Relaxed structures: Pm-3m K3OI(100) on I4/mmm Ca4As2O(001)

4 cells of K3OI(100) on 5 of Ca4As2O(001), with [001] along [2-10]; the film is strained by −3.7% and −3.7% in the plane and +1.8% along its normal. The learned potential PET-MAD placed the film on the substrate, for up to three pairs of terminations. DFT then relaxed up to 6 Å on each side of the interface, with the rest of the substrate held and the rest of the film rigid, and the same atoms of each slab alone.

The interface (30 As, 60 Ca, 16 I, 48 K and 31 O atoms), relaxed in r2SCAN+rVV10:
185
Lattice="4.5304 9.0607 0 -9.0607 4.5304 0 0 0 56" pbc="T T F"
Ca 0.002 0.004 7.208
Ca -4.529 4.535 7.208
Ca 0.001 4.535 7.208
Ca -4.529 9.065 7.208
Ca 0.002 9.065 7.208
As -2.268 2.263 7.614
As -6.798 6.793 7.614
As -2.268 6.793 7.614
As 2.263 6.793 7.614
As -2.268 11.324 7.614
Ca -0.003 2.265 9.729
Ca -6.798 4.53 9.726
O -4.531 4.529 9.679
Ca -2.268 4.53 9.726
O -0.001 4.529 9.679
Ca 2.263 4.53 9.726
Ca -4.533 6.795 9.729
Ca -0.003 6.795 9.729
O -4.531 9.06 9.679
Ca -2.268 9.061 9.726
O -0.001 9.06 9.679
Ca 2.263 9.061 9.726
O 4.53 9.06 9.679
Ca -4.533 11.326 9.729
Ca -0.003 11.326 9.729
As -2.265 2.265 11.827
As -6.796 6.795 11.827
As -2.265 6.795 11.827
As 2.265 6.795 11.827
As -2.265 11.326 11.827
Ca 0 0 12.356
Ca -4.53 4.53 12.356
Ca 0 4.53 12.356
Ca -4.53 9.061 12.356
Ca 0 9.061 12.356
Ca -2.265 2.265 14.771
Ca -6.796 6.795 14.771
Ca -2.265 6.795 14.771
Ca 2.265 6.795 14.771
Ca -2.265 11.326 14.771
As 0 0 15.301
As -4.53 4.53 15.301
As 0 4.53 15.301
As -4.53 9.061 15.301
As 0 9.061 15.301
Ca -4.53 2.265 17.403
O -2.265 2.265 17.403
Ca 0 2.265 17.403
Ca -6.796 4.53 17.403
Ca -2.265 4.53 17.403
Ca 2.265 4.53 17.403
O -6.796 6.795 17.403
Ca -4.53 6.795 17.403
O -2.265 6.795 17.403
Ca 0 6.795 17.403
O 2.265 6.795 17.403
Ca -2.265 9.061 17.403
Ca 2.265 9.061 17.403
Ca -4.53 11.326 17.403
O -2.265 11.326 17.403
As 0 0 19.506
As -4.53 4.53 19.506
As 0 4.53 19.506
As -4.53 9.061 19.506
As 0 9.061 19.506
Ca -2.265 2.265 20.035
Ca -6.796 6.795 20.035
Ca -2.265 6.795 20.035
Ca 2.265 6.795 20.035
Ca -2.265 11.326 20.035
Ca 0 0 22.45
Ca -4.53 4.53 22.45
Ca 0 4.53 22.45
Ca -4.53 9.061 22.45
Ca 0 9.061 22.45
As -2.265 2.265 22.98
As -6.796 6.795 22.98
As -2.265 6.795 22.98
As 2.265 6.795 22.98
As -2.265 11.326 22.98
Ca 0.016 2.231 24.929
Ca -2.3 4.515 24.929
Ca -0.015 6.831 24.929
Ca -6.76 9.077 24.929
O -9.04 4.529 24.957
O -4.532 4.511 24.958
O 0.001 4.531 24.984
O -4.528 9.081 24.956
O -0.019 9.063 24.957
Ca -4.53 6.796 25.142
Ca 2.266 9.061 25.142
Ca -6.77 4.518 25.157
Ca -2.29 9.075 25.156
Ca -0.013 11.301 25.157
Ca -4.517 11.352 25.156
As -2.134 2.272 27.148
As -2.257 6.666 27.147
As 2.135 6.791 27.147
As -6.799 6.928 27.148
Ca 0.002 4.531 27.255
As -2.266 11.327 27.488
Ca 0.172 0.539 27.938
Ca -3.989 4.363 27.937
Ca -0.171 8.526 27.937
Ca -5.066 9.237 27.939
O -3.698 4.085 30.099
K -6.206 4.55 30.091
O -8.608 5.364 30.1
O -0.448 8.235 30.099
K -2.852 9.047 30.105
O -5.358 9.516 30.101
K 0.028 10.739 30.099
K -4.556 11.923 30.111
K -1.5 2.42 30.296
K -2.115 6.041 30.296
K 1.504 6.646 30.294
K -6.935 7.555 30.298
I 0.006 4.535 32.848
K -3.475 3.563 32.859
K -8.079 5.587 32.861
I -4.523 6.803 32.943
K -0.968 8.017 32.86
I 2.272 9.066 32.941
K -5.576 10.041 32.862
I -2.259 11.332 32.888
K -1.126 2.272 35.512
O -3.391 3.404 35.512
K -5.657 4.537 35.512
O -7.922 5.669 35.512
K -2.259 5.669 35.512
K 1.139 6.802 35.512
K -6.789 7.935 35.512
O -1.126 7.935 35.512
K -3.391 9.067 35.512
O -5.657 10.2 35.512
K 0.006 10.2 35.512
K -4.524 12.465 35.512
K -3.391 3.404 38.187
I 0.006 4.537 38.187
K -7.922 5.669 38.187
I -4.524 6.802 38.187
K -1.126 7.935 38.187
I 2.272 9.067 38.187
K -5.657 10.2 38.187
I -2.259 11.332 38.187
K -1.126 2.272 40.862
O -3.391 3.404 40.862
K -5.657 4.537 40.862
O -7.922 5.669 40.862
K -2.259 5.669 40.862
K 1.139 6.802 40.862
K -6.789 7.935 40.862
O -1.126 7.935 40.862
K -3.391 9.067 40.862
O -5.657 10.2 40.862
K 0.006 10.2 40.862
K -4.524 12.465 40.862
K -3.391 3.404 43.538
I 0.006 4.537 43.538
K -7.922 5.669 43.538
I -4.524 6.802 43.538
K -1.126 7.935 43.538
I 2.272 9.067 43.538
K -5.657 10.2 43.538
I -2.259 11.332 43.538
K -1.116 2.277 46.189
O -3.385 3.399 46.237
K -5.646 4.543 46.189
O -7.915 5.664 46.237
K -2.263 5.67 46.184
K 1.149 6.808 46.189
K -6.793 7.935 46.184
O -1.12 7.929 46.237
K -3.381 9.073 46.189
O -5.65 10.195 46.237
K 0.003 10.2 46.184
K -4.528 12.465 46.184
K -3.388 3.398 48.816
I 0.007 4.536 48.802
K -7.919 5.663 48.816
I -4.524 6.801 48.802
K -1.123 7.928 48.816
I 2.272 9.066 48.802
K -5.654 10.193 48.816
I -2.259 11.331 48.802

The strained slab of Pm-3m K3OI(100) alone (16 I, 48 K and 16 O atoms), relaxed in r2SCAN+rVV10:
80
Lattice="4.5304 9.0607 0 -9.0607 4.5304 0 0 0 32" pbc="T T F"
K -2.348 5.72 6.625
K -6.689 7.888 6.627
K 0.104 10.154 6.633
K -4.616 12.521 6.628
K -1.075 2.348 6.65
K -5.697 4.428 6.665
K 1.091 6.685 6.654
K -3.341 9.152 6.67
O -3.379 3.402 6.825
O -7.905 5.67 6.823
O -1.117 7.933 6.824
O -5.647 10.199 6.824
K -3.379 3.403 9.424
I 0.015 4.533 9.354
K -7.912 5.671 9.424
I -4.521 6.802 9.362
K -1.113 7.934 9.429
I 2.279 9.072 9.354
K -5.649 10.2 9.424
I -2.255 11.33 9.368
K -1.121 2.278 12.071
O -3.386 3.41 12.071
K -5.652 4.543 12.071
O -7.917 5.676 12.071
K -2.254 5.676 12.071
K 1.144 6.808 12.071
K -6.784 7.941 12.071
O -1.121 7.941 12.071
K -3.386 9.073 12.071
O -5.652 10.206 12.071
K 0.011 10.206 12.071
K -4.519 12.471 12.071
K -3.386 3.41 14.746
I 0.011 4.543 14.746
K -7.917 5.676 14.746
I -4.519 6.808 14.746
K -1.121 7.941 14.746
I 2.277 9.073 14.746
K -5.652 10.206 14.746
I -2.254 11.338 14.746
K -1.121 2.278 17.421
O -3.386 3.41 17.421
K -5.652 4.543 17.421
O -7.917 5.676 17.421
K -2.254 5.676 17.421
K 1.144 6.808 17.421
K -6.784 7.941 17.421
O -1.121 7.941 17.421
K -3.386 9.073 17.421
O -5.652 10.206 17.421
K 0.011 10.206 17.421
K -4.519 12.471 17.421
K -3.386 3.41 20.096
I 0.011 4.543 20.096
K -7.917 5.676 20.096
I -4.519 6.808 20.096
K -1.121 7.941 20.096
I 2.277 9.073 20.096
K -5.652 10.206 20.096
I -2.254 11.338 20.096
K -1.111 2.284 22.747
K -5.641 4.549 22.747
K -2.258 5.676 22.743
K 1.154 6.814 22.747
K -6.788 7.941 22.743
K -3.376 9.079 22.747
K 0.007 10.206 22.743
K -4.523 12.472 22.743
O -3.38 3.405 22.795
O -7.91 5.67 22.795
O -1.115 7.936 22.795
O -5.645 10.201 22.795
K -3.383 3.404 25.375
I 0.012 4.542 25.36
K -7.914 5.669 25.375
I -4.519 6.807 25.36
K -1.118 7.934 25.375
I 2.277 9.072 25.36
K -5.649 10.2 25.375
I -2.254 11.337 25.36

The interface (30 As, 60 Ca, 16 I, 48 K and 31 O atoms), relaxed in r2SCAN+rVV10:
185
Lattice="4.5304 9.0607 0 -9.0607 4.5304 0 0 0 56" pbc="T T F"
Ca 0.002 0.004 6.819
Ca -4.529 4.535 6.819
Ca 0.001 4.535 6.819
Ca -4.529 9.065 6.819
Ca 0.002 9.065 6.819
As -2.268 2.263 7.225
As -6.798 6.793 7.225
As -2.268 6.793 7.225
As 2.263 6.793 7.225
As -2.268 11.324 7.225
Ca -0.003 2.265 9.339
Ca -6.798 4.53 9.336
O -4.531 4.529 9.29
Ca -2.268 4.53 9.336
O -0.001 4.529 9.29
Ca 2.263 4.53 9.336
Ca -4.533 6.795 9.339
Ca -0.003 6.795 9.339
O -4.531 9.06 9.29
Ca -2.268 9.061 9.336
O -0.001 9.06 9.29
Ca 2.263 9.061 9.336
O 4.53 9.06 9.29
Ca -4.533 11.326 9.339
Ca -0.003 11.326 9.339
As -2.265 2.265 11.437
As -6.796 6.795 11.437
As -2.265 6.795 11.437
As 2.265 6.795 11.437
As -2.265 11.326 11.437
Ca 0 0 11.966
Ca -4.53 4.53 11.966
Ca 0 4.53 11.966
Ca -4.53 9.061 11.966
Ca 0 9.061 11.966
Ca -2.265 2.265 14.382
Ca -6.796 6.795 14.382
Ca -2.265 6.795 14.382
Ca 2.265 6.795 14.382
Ca -2.265 11.326 14.382
As 0 0 14.911
As -4.53 4.53 14.911
As 0 4.53 14.911
As -4.53 9.061 14.911
As 0 9.061 14.911
Ca -4.53 2.265 17.014
O -2.265 2.265 17.014
Ca 0 2.265 17.014
Ca -6.796 4.53 17.014
Ca -2.265 4.53 17.014
Ca 2.265 4.53 17.014
O -6.796 6.795 17.014
Ca -4.53 6.795 17.014
O -2.265 6.795 17.014
Ca 0 6.795 17.014
O 2.265 6.795 17.014
Ca -2.265 9.061 17.014
Ca 2.265 9.061 17.014
Ca -4.53 11.326 17.014
O -2.265 11.326 17.014
As 0 0 19.116
As -4.53 4.53 19.116
As 0 4.53 19.116
As -4.53 9.061 19.116
As 0 9.061 19.116
Ca -2.265 2.265 19.646
Ca -6.796 6.795 19.646
Ca -2.265 6.795 19.646
Ca 2.265 6.795 19.646
Ca -2.265 11.326 19.646
Ca 0 0 22.061
Ca -4.53 4.53 22.061
Ca 0 4.53 22.061
Ca -4.53 9.061 22.061
Ca 0 9.061 22.061
As -2.265 2.265 22.59
As -6.796 6.795 22.59
As -2.265 6.795 22.59
As 2.265 6.795 22.59
As -2.265 11.326 22.59
Ca 2.256 4.519 24.648
Ca -4.537 11.334 24.648
Ca 0.007 2.232 24.714
Ca -4.527 2.278 24.743
Ca -2.243 4.524 24.717
Ca -4.517 6.788 24.666
O -4.532 9.066 24.699
Ca -2.257 9.07 24.668
Ca 2.244 9.051 24.736
Ca -6.784 4.526 24.764
O -4.503 4.532 24.761
O 0.007 4.503 24.764
Ca -0.007 6.791 24.761
O 4.518 9.044 24.763
O -0.009 9.073 24.752
As 2.228 6.737 26.798
As -6.727 6.775 26.778
As -2.259 6.853 26.809
As -2.311 11.341 26.826
As -2.244 2.246 26.873
Ca -4.563 9.098 27.076
Ca 0.127 4.376 27.245
Ca -4.384 4.662 27.278
Ca 4.458 8.914 27.268
Ca -0.133 9.121 27.292
K -2.067 1.909 30.427
I 1.241 3.141 30.515
K -6.598 4.084 30.457
I -3.306 5.181 30.481
K 0.276 6.467 30.472
I 3.728 7.621 30.482
I -0.839 9.715 30.492
K -4.262 8.569 30.565
O -6.582 4.12 33.036
O 0.237 6.412 33.037
O -4.298 8.641 33.04
K 0.228 0.778 33.071
O -2.046 1.881 33.067
K -4.322 2.967 33.1
K -0.95 4.156 33.08
K 2.491 5.275 33.09
K -5.491 6.391 33.093
K -2.028 7.508 33.126
K 1.416 8.659 33.085
K -3.175 10.928 33.096
K -2.042 1.866 35.738
I 1.355 2.999 35.738
K -6.573 4.132 35.738
I -3.175 5.264 35.738
K 0.223 6.397 35.738
I 3.621 7.529 35.738
K -4.308 8.662 35.738
I -0.91 9.794 35.738
K 0.223 0.734 38.413
O -2.042 1.866 38.413
K -4.308 2.999 38.413
O -6.573 4.132 38.413
K -0.91 4.132 38.413
K 2.488 5.264 38.413
K -5.44 6.397 38.413
O 0.223 6.397 38.413
K -2.042 7.529 38.413
O -4.308 8.662 38.413
K 1.355 8.662 38.413
K -3.175 10.927 38.413
K -2.042 1.866 41.089
I 1.355 2.999 41.089
K -6.573 4.132 41.089
I -3.175 5.264 41.089
K 0.223 6.397 41.089
I 3.621 7.529 41.089
K -4.308 8.662 41.089
I -0.91 9.794 41.089
K 0.223 0.734 43.764
O -2.042 1.866 43.764
K -4.308 2.999 43.764
O -6.573 4.132 43.764
K -0.91 4.132 43.764
K 2.488 5.264 43.764
K -5.44 6.397 43.764
O 0.223 6.397 43.764
K -2.042 7.529 43.764
O -4.308 8.662 43.764
K 1.355 8.662 43.764
K -3.175 10.927 43.764
K -2.044 1.859 46.411
K -6.574 4.124 46.411
K 0.221 6.389 46.411
K -4.309 8.655 46.411
I 1.358 2.994 46.484
I -3.173 5.259 46.484
I 3.623 7.524 46.484
I -0.908 9.79 46.484
O -2.042 1.858 49.009
O -6.572 4.123 49.009
O 0.224 6.389 49.009
O -4.307 8.654 49.009
K 0.224 0.724 49.185
K -4.306 2.989 49.185
K -0.907 4.128 49.196
K 2.49 5.254 49.185
K -5.438 6.394 49.196
K -2.041 7.519 49.185
K 1.358 8.659 49.196
K -3.172 10.924 49.196

The strained slab of Pm-3m K3OI(100) alone (16 I, 48 K and 16 O atoms), relaxed in r2SCAN+rVV10:
80
Lattice="4.5304 9.0607 0 -9.0607 4.5304 0 0 0 32" pbc="T T F"
I 1.36 2.988 6.625
I -3.17 5.254 6.623
I 3.624 7.519 6.625
I -0.905 9.785 6.625
K -2.037 1.856 6.661
K -6.567 4.121 6.66
K 0.231 6.387 6.66
K -4.303 8.653 6.66
K 0.224 0.718 9.244
O -2.037 1.858 9.217
O -6.568 4.122 9.217
K -0.908 4.125 9.242
K 2.491 5.252 9.249
K -5.436 6.388 9.241
O 0.229 6.388 9.217
K -2.04 7.516 9.243
O -4.302 8.652 9.217
K 1.351 8.659 9.249
K -3.175 10.92 9.242
K -4.302 2.992 9.251
K -2.038 1.858 11.903
I 1.36 2.991 11.903
K -6.568 4.123 11.903
I -3.171 5.256 11.903
K 0.227 6.388 11.903
I 3.625 7.521 11.903
K -4.303 8.653 11.903
I -0.905 9.786 11.903
K 0.227 0.725 14.578
O -2.038 1.858 14.578
K -4.303 2.991 14.578
O -6.568 4.123 14.578
K -0.905 4.123 14.578
K 2.493 5.256 14.578
K -5.436 6.388 14.578
O 0.227 6.388 14.578
K -2.038 7.521 14.578
O -4.303 8.653 14.578
K 1.36 8.653 14.578
K -3.171 10.919 14.578
K -2.038 1.858 17.253
I 1.36 2.991 17.253
K -6.568 4.123 17.253
I -3.171 5.256 17.253
K 0.227 6.388 17.253
I 3.625 7.521 17.253
K -4.303 8.653 17.253
I -0.905 9.786 17.253
K 0.227 0.725 19.929
O -2.038 1.858 19.929
K -4.303 2.991 19.929
O -6.568 4.123 19.929
K -0.905 4.123 19.929
K 2.493 5.256 19.929
K -5.436 6.388 19.929
O 0.227 6.388 19.929
K -2.038 7.521 19.929
O -4.303 8.653 19.929
K 1.36 8.653 19.929
K -3.171 10.919 19.929
K -2.039 1.851 22.576
I 1.362 2.986 22.649
K -6.57 4.116 22.576
I -3.168 5.251 22.649
K 0.226 6.381 22.576
I 3.627 7.516 22.649
K -4.304 8.646 22.576
I -0.903 9.781 22.649
O -2.037 1.85 25.174
O -6.567 4.115 25.174
O 0.228 6.38 25.174
O -4.302 8.645 25.174
K 0.229 0.715 25.35
K -4.302 2.981 25.35
K 2.494 5.246 25.35
K -2.036 7.511 25.35
K -0.903 4.12 25.361
K -5.433 6.385 25.361
K 1.363 8.65 25.361
K -3.168 10.915 25.361
